Relaxed surfaces of TaN3MgHf (R3m)

Miller indices refer to the conventional cell with roughly a = 3.1 Å, c = 23.6 Å. A slab's termination, or an adsorbate's site, needn't be the most stable one. Unless it was free, the lattice is the bulk crystal's, which may come from another functional.

A (10-14) slab (5 Hf, 5 Mg, 15 N and 5 Ta atoms), relaxed in r2SCAN with the first 10 atoms held:
30
Lattice="3.0901 0 0 0 8.729 0 0 0 26.1622" pbc="T T F"
Hf 0 6.89 11.107
N 1.545 8.562 11.335
Ta 1.545 1.854 12.385
N 0 3.407 12.666
Mg 1.545 4.865 12.991
N 0 6.578 13.201
Hf 1.545 7.984 13.549
N 0 0.927 13.778
Ta 0 2.948 14.827
N 1.545 4.501 15.109
N 0 1.234 7.779
Ta 1.545 8.574 7.798
Mg 1.545 2.793 8.119
N 0 4.366 8.263
Hf 1.545 5.711 8.523
N 0 7.538 8.957
Ta 0 0.804 10.039
N 1.545 2.332 10.263
Mg 0 3.834 10.531
N 1.545 5.485 10.688
Mg 0 5.976 15.399
N 1.545 7.698 15.638
Hf 0 0.337 16.058
N 1.545 2.022 16.241
Ta 1.545 4.092 17.213
N 0 5.615 17.474
Mg 1.545 7.043 17.817
N 0 0.051 18.144
N 0 2.999 18.371
Hf 1.545 1.571 18.455

A (10-17) slab (5 Hf, 5 Mg, 15 N and 5 Ta atoms), relaxed in r2SCAN with the first 6 atoms held:
30
Lattice="3.0901 0 0 -1.5451 10.122 0 0 0 23.9555" pbc="T T F"
N 0 7.384 11.712
N 0 4.258 11.895
Hf 1.545 5.706 11.894
N 0 1.052 12.142
Mg 1.545 2.545 12.105
Ta 0 9.598 12.243
N 0 1.009 7.585
Hf 1.545 2.463 7.591
N 0 4.092 7.656
Mg 0 9.527 7.826
N 1.545 7.804 7.89
Ta 0 6.4 8.208
N 1.545 2.556 9.729
Hf 0 4.031 9.716
N 1.545 5.788 9.664
Mg 0 0.942 9.936
N 0 9.524 10.028
Ta 1.545 7.987 10.171
N 1.545 8.997 13.801
N 1.545 5.923 14.064
N 1.545 2.695 14.222
Mg 0 4.246 14.159
Hf 0 7.441 14.157
Ta 0 1.04 14.277
N 1.545 0.515 15.751
Ta 1.545 2.655 16.207
N 0 7.722 16.242
Mg 1.545 5.729 16.317
N 0 4.184 16.373
Hf 1.545 9.24 16.366

A (1 0 -1 10) slab (6 Hf, 6 Mg, 18 N and 6 Ta atoms), relaxed in r2SCAN with the first 14 atoms held:
36
Lattice="3.0901 0 0 0 11.9598 0 0 0 25.1873" pbc="T T F"
N 1.545 5.999 10.557
Mg 0 4.349 11.065
N 1.545 2.886 11.364
N 0 11.039 11.609
Ta 0 1.353 11.741
Hf 1.545 9.42 12.083
N 0 7.995 12.34
Mg 1.545 6.345 12.848
N 0 4.882 13.147
N 1.545 1.076 13.392
Ta 1.545 3.349 13.524
Hf 0 11.416 13.866
N 1.545 9.991 14.122
Mg 0 8.341 14.63
Mg 0 0.166 7.482
N 1.545 10.684 7.778
N 0 7.135 8.209
Ta 0 9.333 8.352
Hf 1.545 5.495 8.455
N 0 4.102 8.724
Mg 1.545 2.536 9.219
N 0 0.906 9.528
N 1.545 9.097 9.891
Ta 1.545 11.353 9.979
Hf 0 7.376 10.305
N 1.545 6.905 14.874
N 0 3.071 15.219
Ta 0 5.304 15.235
Hf 1.545 1.469 15.901
N 0 11.953 15.926
Mg 1.545 10.269 16.4
N 0 8.738 16.749
N 1.545 5.12 16.784
Ta 1.545 7.221 16.852
Hf 0 3.692 17.535
N 1.545 2.387 17.703
